Crystal record: Cs2NaAlI6 (P-3m1)

Cs2NaAlI6 was derived from Cs2NaVI6 (P-3m1; itself a constructed crystal) by replacing V by Al.

How was it computed?
r2SCAN: meta-GGA DFT (VASP), gave the structure
HSE06: hybrid DFT (VASP), at the r2SCAN geometry
PBEsol: plane-wave DFT (VASP), relaxed for itself
PET-OMat-S: machine-learned potential, relaxed for itself

Computing times, on virtual CPUs of a shared Intel Xeon server
Method | k-points | One run
r2SCAN (VASP) | 5×5×5 | not given
r2SCAN (GPAW) | 5×5×5 | 11 min on 8 CPUs
PBEsol (VASP) | 5×5×5 | not given
LAK (VASP) | 5×5×5 | not given
HSE06 (VASP) | 3×3×3 | not given
PET-OMat-S | n/a | under 1 s on 1 CPU
One run is the wall time to compute the 10-atom cell from scratch, at fixed geometry with those k-points, plus any analysis of its bands, orbitals and charges, which differs between methods.

Spin-orbit coupling is left out of the properties listed below, though the crystal holds I. The formation energy's elemental references include the I2 molecule.

What does the calculation predict?
Property | r2SCAN | HSE06 | PBEsol | PET-OMat-S
Band gap (eV) | 2.34 | 2.81 | 1.89 | n/a
Formation energy (eV/atom) | −1.456 | n/a | −1.324 | −1.265
Volume per atom (Å³) | 43.86 | n/a | 42.22 | 47.28
Bulk modulus (GPa) | n/a | n/a | n/a | 6
Harmonic-mean electron mass (m_e) | 0.545 | n/a | 0.473 | n/a
Harmonic-mean hole mass (m_e) | 1.13 | n/a | 0.99 | n/a

In r2SCAN the gap is direct; the valence edge is mainly I p; the conduction edge is mainly Al s and I p. Local-orbital LDA in the program SIESTA disagrees on the volume per atom, giving 38.46 Å³.

What is known of its stability?
At 0 K, PET-OMat-S finds no imaginary vibration in a supercell of 80 atoms.

Where are the atoms?
The crystal is trigonal, P-3m1 (No. 164), with a = 8.251 Å, c = 7.439 Å. Its sites are Na 1a (0, 0, 0); Al 1b (0, 0, 1/2); I 6i (0.3207, 0.1603, 0.285); Cs 2d (1/3, 2/3, 0.287). Na has 6 I at 3.12 Å; Al has 6 I at 2.80 Å.